Relaxed structures from a DFT study of SiBrI adsorbed on Si/Ti-terminated C54-TiSi2(131) (axes a < b < c)

They can include metastable forms and reference structures, such as a clean host or a free molecule. Learned potentials proposed many of the starting structures, and made any amorphous part.

A slab (BrISi49Ti24), relaxed in rev-vdW-DF2 with the first 36 atoms held:
75
Lattice="11.2998 0 0 -0.3276 9.7828 0 0 0 25" pbc="T T F"
Ti 2.534 0.134 6.02
Si -0.004 1.211 6
Si 8.731 2.317 6.04
Ti 6.192 3.394 6.02
Si 3.653 4.472 6
Si 1.088 5.578 6.04
Ti 9.849 6.655 6.02
Si 7.311 7.733 6
Si 4.746 8.839 6.04
Si 6.667 0.95 6.575
Si 4.103 2.057 6.615
Ti 1.564 3.134 6.596
Si 10.325 4.211 6.575
Si 7.76 5.317 6.615
Ti 5.221 6.395 6.596
Si 2.682 7.472 6.575
Si 0.117 8.578 6.615
Ti 8.879 9.656 6.596
Si 4.083 0.167 8.302
Si 1.518 1.274 8.342
Ti 10.279 2.351 8.322
Si 7.74 3.428 8.302
Si 5.175 4.535 8.342
Ti 2.636 5.612 8.322
Si 0.098 6.689 8.302
Si 8.832 7.796 8.342
Ti 6.294 8.873 8.322
Si 8.189 1.013 8.918
Ti 5.651 2.09 8.898
Si 3.112 3.168 8.878
Si 0.547 4.274 8.918
Ti 9.308 5.351 8.898
Si 6.769 6.428 8.878
Si 4.204 7.535 8.918
Ti 1.666 8.612 8.898
Si 10.427 9.69 8.878
Ti 3.058 1.324 10.646
Si 0.517 2.395 10.612
Si 4.173 5.64 10.623
Si 7.825 8.906 10.619
Si 5.602 0.25 10.675
Si 9.263 3.518 10.684
Ti 6.704 4.586 10.692
Si 1.608 6.793 10.687
Ti 10.357 7.859 10.684
Ti 9.735 1.036 11.18
Si 7.235 2.127 11.161
Ti 2.082 4.315 11.221
Si 10.882 5.418 11.175
Ti 5.742 7.545 11.224
Si 3.237 8.687 11.209
Si 0.962 0.006 11.266
Si 4.613 3.246 11.317
Si 8.259 6.527 11.285
Ti 7.139 0.274 12.888
Si 4.689 1.283 12.919
Si 1.973 2.435 12.867
Ti 10.811 3.551 12.896
Si 8.372 4.546 12.886
Ti 3.147 6.832 12.882
Si 0.687 7.854 12.941
Si 5.604 5.683 13.028
Si 9.278 8.999 12.959
Ti 2.551 0.051 13.545
Si 11.218 1.042 13.463
Si 8.789 2.087 13.496
Ti 6.285 3.198 13.467
Si 1.035 5.456 13.498
Ti 9.855 6.541 13.452
Si 7.259 7.55 13.484
Si 4.781 8.621 13.535
Si 3.454 4.404 13.575
Si 4.5 3.1 15.294
I 2.981 1.095 16.142
Br 4.513 4.393 17.187

A slab (BrISi49Ti24), relaxed in rev-vdW-DF2 with the first 36 atoms held:
75
Lattice="11.2998 0 0 -0.3276 9.7828 0 0 0 25" pbc="T T F"
Ti 2.534 0.134 6.02
Si -0.004 1.211 6
Si 8.731 2.317 6.04
Ti 6.192 3.394 6.02
Si 3.653 4.472 6
Si 1.088 5.578 6.04
Ti 9.849 6.655 6.02
Si 7.311 7.733 6
Si 4.746 8.839 6.04
Si 6.667 0.95 6.575
Si 4.103 2.057 6.615
Ti 1.564 3.134 6.596
Si 10.325 4.211 6.575
Si 7.76 5.317 6.615
Ti 5.221 6.395 6.596
Si 2.682 7.472 6.575
Si 0.117 8.578 6.615
Ti 8.879 9.656 6.596
Si 4.083 0.167 8.302
Si 1.518 1.274 8.342
Ti 10.279 2.351 8.322
Si 7.74 3.428 8.302
Si 5.175 4.535 8.342
Ti 2.636 5.612 8.322
Si 0.098 6.689 8.302
Si 8.832 7.796 8.342
Ti 6.294 8.873 8.322
Si 8.189 1.013 8.918
Ti 5.651 2.09 8.898
Si 3.112 3.168 8.878
Si 0.547 4.274 8.918
Ti 9.308 5.351 8.898
Si 6.769 6.428 8.878
Si 4.204 7.535 8.918
Ti 1.666 8.612 8.898
Si 10.427 9.69 8.878
Si 0.53 2.368 10.601
Si 9.303 3.471 10.594
Si 4.149 5.658 10.582
Si 7.829 8.914 10.639
Si 5.592 0.279 10.705
Ti 3.046 1.333 10.683
Ti 6.703 4.595 10.699
Si 1.603 6.788 10.691
Ti 10.361 7.85 10.675
Ti 9.734 1.032 11.226
Si 7.23 2.161 11.198
Ti 2.086 4.298 11.186
Si 10.89 5.399 11.179
Ti 5.74 7.57 11.224
Si 3.235 8.677 11.169
Si 4.6 3.268 11.281
Si 8.275 6.516 11.325
Si 0.621 9.774 11.281
Si 8.468 4.405 12.808
Ti 7.12 0.347 12.914
Ti 10.833 3.494 12.85
Si 5.474 5.702 12.901
Ti 3.119 6.815 12.879
Si 0.679 7.794 12.905
Si 4.675 1.343 12.96
Si 1.989 2.461 12.962
Si 9.318 8.978 13.021
Ti 2.542 0.002 13.453
Si -0.029 1.025 13.513
Ti 6.236 3.351 13.518
Si 3.519 4.331 13.528
Si 1.105 5.335 13.49
Si 7.195 7.763 13.504
Si 4.688 8.69 13.483
Si 8.828 2.057 13.603
Ti 9.856 6.467 13.597
Si 7.365 5.645 14.471
Br 6.626 4.175 16.157
I 9.939 6.598 16.27

A slab (BrISi49Ti24), relaxed in rev-vdW-DF2 with the first 36 atoms held:
75
Lattice="11.2998 0 0 -0.3276 9.7828 0 0 0 25" pbc="T T F"
Ti 2.534 0.134 6.02
Si -0.004 1.211 6
Si 8.731 2.317 6.04
Ti 6.192 3.394 6.02
Si 3.653 4.472 6
Si 1.088 5.578 6.04
Ti 9.849 6.655 6.02
Si 7.311 7.733 6
Si 4.746 8.839 6.04
Si 6.667 0.95 6.575
Si 4.103 2.057 6.615
Ti 1.564 3.134 6.596
Si 10.325 4.211 6.575
Si 7.76 5.317 6.615
Ti 5.221 6.395 6.596
Si 2.682 7.472 6.575
Si 0.117 8.578 6.615
Ti 8.879 9.656 6.596
Si 4.083 0.167 8.302
Si 1.518 1.274 8.342
Ti 10.279 2.351 8.322
Si 7.74 3.428 8.302
Si 5.175 4.535 8.342
Ti 2.636 5.612 8.322
Si 0.098 6.689 8.302
Si 8.832 7.796 8.342
Ti 6.294 8.873 8.322
Si 8.189 1.013 8.918
Ti 5.651 2.09 8.898
Si 3.112 3.168 8.878
Si 0.547 4.274 8.918
Ti 9.308 5.351 8.898
Si 6.769 6.428 8.878
Si 4.204 7.535 8.918
Ti 1.666 8.612 8.898
Si 10.427 9.69 8.878
Ti 3.044 1.327 10.647
Si 0.531 2.378 10.608
Si 9.275 3.481 10.634
Si 4.156 5.658 10.592
Si 5.62 0.257 10.687
Ti 6.71 4.575 10.676
Si 1.6 6.781 10.687
Ti 10.363 7.851 10.665
Si 7.829 8.905 10.65
Ti 9.754 1.026 11.172
Ti 2.092 4.295 11.182
Si 10.877 5.399 11.19
Ti 5.742 7.56 11.224
Si 3.243 8.677 11.186
Si 7.224 2.143 11.252
Si 4.602 3.271 11.267
Si 8.268 6.503 11.326
Si 0.625 9.779 11.268
Si 4.603 1.31 12.812
Ti 10.829 3.507 12.854
Si 8.399 4.497 12.928
Si 5.544 5.701 12.936
Ti 3.121 6.794 12.878
Si 0.68 7.797 12.861
Ti 7.099 0.331 13.028
Si 2 2.462 12.971
Si 9.281 9.005 13.009
Ti 2.525 0 13.458
Si -0.03 1.017 13.487
Si 8.883 2.06 13.488
Si 3.54 4.322 13.506
Si 1.108 5.327 13.497
Si 7.225 7.597 13.489
Si 4.667 8.667 13.504
Ti 6.217 3.302 13.592
Ti 9.85 6.506 13.637
Si 7.207 5.554 14.804
I 6.275 1.484 15.699
Br 10.181 6.813 16.007

A slab (BrISi49Ti24), relaxed in rev-vdW-DF2 with the first 36 atoms held:
75
Lattice="11.2998 0 0 -0.3276 9.7828 0 0 0 25" pbc="T T F"
Ti 2.534 0.134 6.02
Si -0.004 1.211 6
Si 8.731 2.317 6.04
Ti 6.192 3.394 6.02
Si 3.653 4.472 6
Si 1.088 5.578 6.04
Ti 9.849 6.655 6.02
Si 7.311 7.733 6
Si 4.746 8.839 6.04
Si 6.667 0.95 6.575
Si 4.103 2.057 6.615
Ti 1.564 3.134 6.596
Si 10.325 4.211 6.575
Si 7.76 5.317 6.615
Ti 5.221 6.395 6.596
Si 2.682 7.472 6.575
Si 0.117 8.578 6.615
Ti 8.879 9.656 6.596
Si 4.083 0.167 8.302
Si 1.518 1.274 8.342
Ti 10.279 2.351 8.322
Si 7.74 3.428 8.302
Si 5.175 4.535 8.342
Ti 2.636 5.612 8.322
Si 0.098 6.689 8.302
Si 8.832 7.796 8.342
Ti 6.294 8.873 8.322
Si 8.189 1.013 8.918
Ti 5.651 2.09 8.898
Si 3.112 3.168 8.878
Si 0.547 4.274 8.918
Ti 9.308 5.351 8.898
Si 6.769 6.428 8.878
Si 4.204 7.535 8.918
Ti 1.666 8.612 8.898
Si 10.427 9.69 8.878
Si 0.512 2.386 10.62
Si 4.18 5.656 10.631
Si 7.842 8.896 10.625
Si 5.592 0.258 10.672
Ti 3.039 1.333 10.663
Si 9.261 3.512 10.68
Ti 6.705 4.585 10.679
Si 1.621 6.775 10.681
Ti 10.378 7.835 10.652
Ti 9.732 1.034 11.209
Si 7.201 2.151 11.193
Ti 2.084 4.3 11.192
Si 10.885 5.399 11.181
Si 3.241 8.673 11.188
Si 4.608 3.264 11.266
Si 8.28 6.509 11.286
Ti 5.745 7.566 11.265
Si 0.621 9.78 11.272
Ti 7.138 0.256 12.875
Si 4.636 1.324 12.882
Ti 10.806 3.537 12.887
Si 8.324 4.525 12.928
Ti 3.152 6.799 12.896
Si 0.692 7.796 12.889
Si 9.325 8.966 12.947
Si 1.994 2.48 12.971
Si 5.631 5.702 12.973
Ti 2.531 0.013 13.445
Si 0 1.029 13.449
Si 8.832 2.091 13.472
Si 3.582 4.321 13.472
Si 1.114 5.363 13.528
Ti 9.874 6.501 13.455
Si 7.384 7.514 13.473
Si 4.654 8.72 13.488
Ti 6.185 3.257 13.558
Si 7.511 0.877 15.18
Br 6.407 2.949 16.099
I 8.823 0.253 17.204

A slab (BrISi49Ti24), relaxed in rev-vdW-DF2 with the first 36 atoms held:
75
Lattice="11.2998 0 0 -0.3276 9.7828 0 0 0 25" pbc="T T F"
Ti 2.534 0.134 6.02
Si -0.004 1.211 6
Si 8.731 2.317 6.04
Ti 6.192 3.394 6.02
Si 3.653 4.472 6
Si 1.088 5.578 6.04
Ti 9.849 6.655 6.02
Si 7.311 7.733 6
Si 4.746 8.839 6.04
Si 6.667 0.95 6.575
Si 4.103 2.057 6.615
Ti 1.564 3.134 6.596
Si 10.325 4.211 6.575
Si 7.76 5.317 6.615
Ti 5.221 6.395 6.596
Si 2.682 7.472 6.575
Si 0.117 8.578 6.615
Ti 8.879 9.656 6.596
Si 4.083 0.167 8.302
Si 1.518 1.274 8.342
Ti 10.279 2.351 8.322
Si 7.74 3.428 8.302
Si 5.175 4.535 8.342
Ti 2.636 5.612 8.322
Si 0.098 6.689 8.302
Si 8.832 7.796 8.342
Ti 6.294 8.873 8.322
Si 8.189 1.013 8.918
Ti 5.651 2.09 8.898
Si 3.112 3.168 8.878
Si 0.547 4.274 8.918
Ti 9.308 5.351 8.898
Si 6.769 6.428 8.878
Si 4.204 7.535 8.918
Ti 1.666 8.612 8.898
Si 10.427 9.69 8.878
Ti 3.034 1.333 10.632
Si 0.514 2.396 10.629
Si 4.177 5.666 10.629
Si 7.833 8.899 10.639
Si 5.598 0.242 10.665
Si 9.254 3.512 10.681
Ti 6.707 4.568 10.681
Si 1.614 6.782 10.688
Ti 10.367 7.844 10.665
Ti 9.743 1.036 11.191
Si 7.223 2.122 11.191
Ti 2.093 4.311 11.188
Si 10.886 5.402 11.177
Si 3.221 8.678 11.204
Si 0.948 0.003 11.291
Si 4.6 3.273 11.253
Si 8.274 6.506 11.275
Ti 5.739 7.563 11.287
Si 4.581 1.328 12.754
Ti 7.122 0.257 12.926
Ti 10.789 3.549 12.892
Si 8.327 4.521 12.924
Ti 3.167 6.808 12.911
Si 0.695 7.809 12.902
Si 1.984 2.49 12.962
Si 5.634 5.66 12.983
Si 9.34 8.989 12.961
Ti 9.875 6.506 13.449
Si 7.368 7.501 13.43
Ti 2.531 0.03 13.531
Si 11.253 1.064 13.483
Si 8.766 2.097 13.475
Ti 6.197 3.164 13.517
Si 3.584 4.299 13.537
Si 1.127 5.361 13.524
Si 4.699 8.732 13.559
Si 5.844 1.113 15.121
I 3.341 0.631 16.12
Br 7.04 0.695 17.036

A slab (BrISi49Ti24), relaxed in rev-vdW-DF2 with the first 36 atoms held:
75
Lattice="11.2998 0 0 -0.3276 9.7828 0 0 0 25" pbc="T T F"
Ti 2.534 0.134 6.02
Si -0.004 1.211 6
Si 8.731 2.317 6.04
Ti 6.192 3.394 6.02
Si 3.653 4.472 6
Si 1.088 5.578 6.04
Ti 9.849 6.655 6.02
Si 7.311 7.733 6
Si 4.746 8.839 6.04
Si 6.667 0.95 6.575
Si 4.103 2.057 6.615
Ti 1.564 3.134 6.596
Si 10.325 4.211 6.575
Si 7.76 5.317 6.615
Ti 5.221 6.395 6.596
Si 2.682 7.472 6.575
Si 0.117 8.578 6.615
Ti 8.879 9.656 6.596
Si 4.083 0.167 8.302
Si 1.518 1.274 8.342
Ti 10.279 2.351 8.322
Si 7.74 3.428 8.302
Si 5.175 4.535 8.342
Ti 2.636 5.612 8.322
Si 0.098 6.689 8.302
Si 8.832 7.796 8.342
Ti 6.294 8.873 8.322
Si 8.189 1.013 8.918
Ti 5.651 2.09 8.898
Si 3.112 3.168 8.878
Si 0.547 4.274 8.918
Ti 9.308 5.351 8.898
Si 6.769 6.428 8.878
Si 4.204 7.535 8.918
Ti 1.666 8.612 8.898
Si 10.427 9.69 8.878
Si 0.515 2.392 10.639
Si 4.188 5.629 10.601
Si 1.661 6.732 10.594
Si 7.807 8.919 10.583
Si 5.59 0.266 10.691
Ti 3.048 1.329 10.675
Si 9.251 3.54 10.705
Ti 6.704 4.595 10.684
Ti 10.361 7.855 10.699
Ti 9.727 1.048 11.225
Si 7.221 2.156 11.17
Ti 2.093 4.294 11.226
Si 10.888 5.422 11.198
Ti 5.745 7.558 11.185
Si 3.249 8.661 11.18
Si 4.608 3.252 11.281
Si 8.259 6.528 11.281
Si 0.635 9.776 11.324
Ti 3.192 6.755 12.85
Si 0.826 7.667 12.807
Ti 7.106 0.293 12.88
Si 4.664 1.272 12.904
Ti 10.779 3.609 12.914
Si 9.132 8.961 12.9
Si 2.003 2.457 13.02
Si 8.333 4.604 12.961
Si 5.646 5.723 12.962
Si 11.181 1.241 13.507
Si 8.674 2.169 13.484
Ti 6.201 3.263 13.454
Si 3.63 4.285 13.514
Ti 9.895 6.612 13.517
Si 7.177 7.591 13.528
Si 4.766 8.594 13.489
Si 1.188 5.317 13.604
Ti 2.214 9.729 13.596
Si -0.275 8.908 14.47
Br 10.278 7.442 16.156
I 2.612 0.067 16.275
